Relaxed surfaces of Nb5B6 (Cmmm)

Miller indices refer to the conventional cell with roughly a = 3.2 Å, b = 22.9 Å, c = 3.3 Å. A slab's termination, or an adsorbate's site, needn't be the most stable one. Unless it was free, the lattice is the bulk crystal's, which may come from another functional.

A (131) slab with H added as an adsorbate (B48HNb40), relaxed in r2SCAN with the first 44 atoms held:
89
Lattice="9.1374 0 0 -1.3027 11.9038 0 0 0 22.4505" pbc="T T F"
B 0.786 4.122 6.253
B 5.354 4.122 6.253
Nb 3.055 4.768 6.388
Nb 7.624 4.768 6.388
B -0.388 8.607 6.412
B 4.181 8.607 6.412
B 4.288 1.089 6.536
B 8.857 1.089 6.536
Nb 1.885 9.245 6.532
Nb 6.454 9.245 6.532
B 4.243 2.809 6.723
B 8.811 2.809 6.723
Nb 1.975 1.998 6.813
Nb 6.544 1.998 6.813
Nb 0.794 6.528 6.935
Nb 5.363 6.528 6.935
B 3.083 7.265 6.931
B 7.652 7.265 6.931
B 1.859 11.766 7.045
B 6.427 11.766 7.045
Nb -0.409 11.03 7.07
Nb 4.159 11.03 7.07
B 3.158 3.44 8.346
B 7.727 3.44 8.346
B 1.968 7.927 8.485
B 6.536 7.927 8.485
B 2.073 0.445 8.607
B 6.642 0.445 8.607
Nb 0.862 4.143 8.564
Nb 5.43 4.143 8.564
Nb -0.31 8.642 8.721
Nb 4.259 8.642 8.721
Nb 4.346 1.315 8.898
Nb 8.914 1.315 8.898
Nb 3.155 5.884 9.041
Nb 7.723 5.884 9.041
B 2.069 2.178 9.142
B 6.638 2.178 9.142
Nb 1.982 10.386 9.181
Nb 6.55 10.386 9.181
B 0.878 6.622 9.28
B 5.447 6.622 9.28
B -0.311 11.115 9.412
B 4.257 11.115 9.412
B 0.973 2.757 10.537
B 5.542 2.759 10.537
B -0.216 7.249 10.671
B 4.352 7.25 10.672
Nb 3.247 3.487 10.765
Nb 7.817 3.484 10.768
B 3.158 11.697 10.813
B 7.728 11.693 10.809
Nb 2.074 7.988 10.913
Nb 6.642 7.986 10.911
Nb 2.184 0.653 11.049
Nb 6.752 0.652 11.057
Nb 0.971 5.229 11.227
Nb 5.541 5.23 11.226
B -0.109 1.523 11.342
B 4.455 1.533 11.331
Nb -0.198 9.726 11.379
Nb 4.366 9.734 11.395
B 3.263 5.941 11.461
B 7.831 5.944 11.466
B 2.068 10.437 11.599
B 6.636 10.433 11.614
B 3.373 2.102 12.891
B 7.942 2.104 12.908
Nb 1.07 2.841 12.88
Nb 5.64 2.838 12.878
B 2.148 6.609 13.027
B 6.718 6.599 13.015
Nb -0.129 7.33 13.019
Nb 4.439 7.325 13.018
Nb 3.246 11.897 13.131
Nb 7.836 11.877 13.136
B 0.98 11.062 13.213
B 5.588 11.055 13.177
B 2.242 0.878 13.409
B 6.813 0.871 13.415
Nb 3.344 4.622 13.414
Nb 7.913 4.621 13.419
B 1.055 5.254 13.539
B 5.62 5.255 13.535
Nb 2.169 9.093 13.538
Nb 6.775 9.09 13.554
B -0.121 9.746 13.69
B 4.49 9.716 13.722
H 3.592 10.239 14.535

A (131) slab with H added as an adsorbate (B48HNb40), relaxed in r2SCAN with the first 44 atoms held:
89
Lattice="9.1374 0 0 -1.3027 11.9038 0 0 0 22.4505" pbc="T T F"
B 0.786 4.122 6.253
B 5.354 4.122 6.253
Nb 3.055 4.768 6.388
Nb 7.624 4.768 6.388
B -0.388 8.607 6.412
B 4.181 8.607 6.412
B 4.288 1.089 6.536
B 8.857 1.089 6.536
Nb 1.885 9.245 6.532
Nb 6.454 9.245 6.532
B 4.243 2.809 6.723
B 8.811 2.809 6.723
Nb 1.975 1.998 6.813
Nb 6.544 1.998 6.813
Nb 0.794 6.528 6.935
Nb 5.363 6.528 6.935
B 3.083 7.265 6.931
B 7.652 7.265 6.931
B 1.859 11.766 7.045
B 6.427 11.766 7.045
Nb -0.409 11.03 7.07
Nb 4.159 11.03 7.07
B 3.158 3.44 8.346
B 7.727 3.44 8.346
B 1.968 7.927 8.485
B 6.536 7.927 8.485
B 2.073 0.445 8.607
B 6.642 0.445 8.607
Nb 0.862 4.143 8.564
Nb 5.43 4.143 8.564
Nb -0.31 8.642 8.721
Nb 4.259 8.642 8.721
Nb 4.346 1.315 8.898
Nb 8.914 1.315 8.898
Nb 3.155 5.884 9.041
Nb 7.723 5.884 9.041
B 2.069 2.178 9.142
B 6.638 2.178 9.142
Nb 1.982 10.386 9.181
Nb 6.55 10.386 9.181
B 0.878 6.622 9.28
B 5.447 6.622 9.28
B -0.311 11.115 9.412
B 4.257 11.115 9.412
B 0.973 2.756 10.542
B 5.541 2.755 10.535
B -0.218 7.247 10.667
B 4.35 7.249 10.669
Nb 3.247 3.485 10.771
Nb 7.813 3.485 10.768
B 3.159 11.692 10.809
B 7.728 11.694 10.809
Nb 2.072 7.984 10.916
Nb 6.641 7.987 10.906
Nb 6.753 0.65 11.05
Nb 2.185 0.651 11.053
Nb 0.969 5.23 11.231
Nb 5.54 5.233 11.22
B -0.11 1.524 11.346
B 4.46 1.521 11.342
Nb -0.201 9.728 11.384
Nb 4.369 9.727 11.385
B 3.264 5.941 11.466
B 7.829 5.942 11.459
B 2.069 10.433 11.603
B 6.638 10.43 11.601
B 3.37 2.108 12.915
B 7.934 2.1 12.899
Nb 1.071 2.825 12.881
Nb 5.641 2.836 12.873
B 6.713 6.613 13.017
Nb -0.145 7.349 13.012
Nb 4.43 7.343 13.013
B 2.15 6.614 13.08
Nb 3.253 11.876 13.138
Nb 7.82 11.872 13.136
B 0.985 11.062 13.218
B 5.552 11.062 13.223
B 2.243 0.876 13.417
B 6.812 0.875 13.413
Nb 3.386 4.615 13.396
Nb 7.892 4.628 13.407
B 1.039 5.289 13.526
B 5.625 5.274 13.529
Nb 2.173 9.106 13.562
Nb 6.741 9.107 13.562
B -0.129 9.749 13.697
B 4.438 9.752 13.696
H 0.63 4.388 14.398

A (131) slab with H added as an adsorbate (B48HNb40), relaxed in r2SCAN with the first 44 atoms held:
89
Lattice="9.1374 0 0 -1.3027 11.9038 0 0 0 22.4505" pbc="T T F"
B 0.786 4.122 6.253
B 5.354 4.122 6.253
Nb 3.055 4.768 6.388
Nb 7.624 4.768 6.388
B -0.388 8.607 6.412
B 4.181 8.607 6.412
B 4.288 1.089 6.536
B 8.857 1.089 6.536
Nb 1.885 9.245 6.532
Nb 6.454 9.245 6.532
B 4.243 2.809 6.723
B 8.811 2.809 6.723
Nb 1.975 1.998 6.813
Nb 6.544 1.998 6.813
Nb 0.794 6.528 6.935
Nb 5.363 6.528 6.935
B 3.083 7.265 6.931
B 7.652 7.265 6.931
B 1.859 11.766 7.045
B 6.427 11.766 7.045
Nb -0.409 11.03 7.07
Nb 4.159 11.03 7.07
B 3.158 3.44 8.346
B 7.727 3.44 8.346
B 1.968 7.927 8.485
B 6.536 7.927 8.485
B 2.073 0.445 8.607
B 6.642 0.445 8.607
Nb 0.862 4.143 8.564
Nb 5.43 4.143 8.564
Nb -0.31 8.642 8.721
Nb 4.259 8.642 8.721
Nb 4.346 1.315 8.898
Nb 8.914 1.315 8.898
Nb 3.155 5.884 9.041
Nb 7.723 5.884 9.041
B 2.069 2.178 9.142
B 6.638 2.178 9.142
Nb 1.982 10.386 9.181
Nb 6.55 10.386 9.181
B 0.878 6.622 9.28
B 5.447 6.622 9.28
B -0.311 11.115 9.412
B 4.257 11.115 9.412
B 5.536 2.757 10.535
B 0.974 2.758 10.565
B -0.217 7.245 10.671
B 4.354 7.249 10.666
Nb 3.249 3.49 10.773
Nb 7.817 3.483 10.768
B 3.155 11.692 10.808
B 7.73 11.69 10.805
Nb 2.073 7.989 10.908
Nb 6.643 7.988 10.909
Nb 6.75 0.644 11.042
Nb 2.181 0.656 11.054
Nb 0.972 5.224 11.225
Nb 5.546 5.234 11.226
B 4.455 1.524 11.342
B -0.115 1.518 11.352
Nb -0.202 9.726 11.382
Nb 4.368 9.727 11.382
B 7.837 5.94 11.471
B 3.269 5.953 11.454
B 2.069 10.435 11.602
B 6.637 10.428 11.598
B 7.901 2.047 12.78
B 3.351 2.109 12.897
Nb 5.637 2.834 12.872
Nb 1.042 2.85 12.957
B 2.164 6.633 13.02
B 6.727 6.609 13.037
Nb -0.132 7.344 13.016
Nb 4.441 7.34 13.01
Nb 3.249 11.875 13.136
Nb 7.817 11.856 13.133
B 0.981 11.06 13.215
B 5.55 11.059 13.23
B 2.233 0.875 13.421
B 6.806 0.869 13.407
Nb 3.361 4.64 13.4
Nb 7.93 4.602 13.442
B 1.076 5.334 13.514
B 5.642 5.274 13.542
Nb 2.175 9.105 13.562
Nb 6.739 9.102 13.561
B -0.129 9.744 13.695
B 4.438 9.752 13.694
H -0.101 3.347 14.419
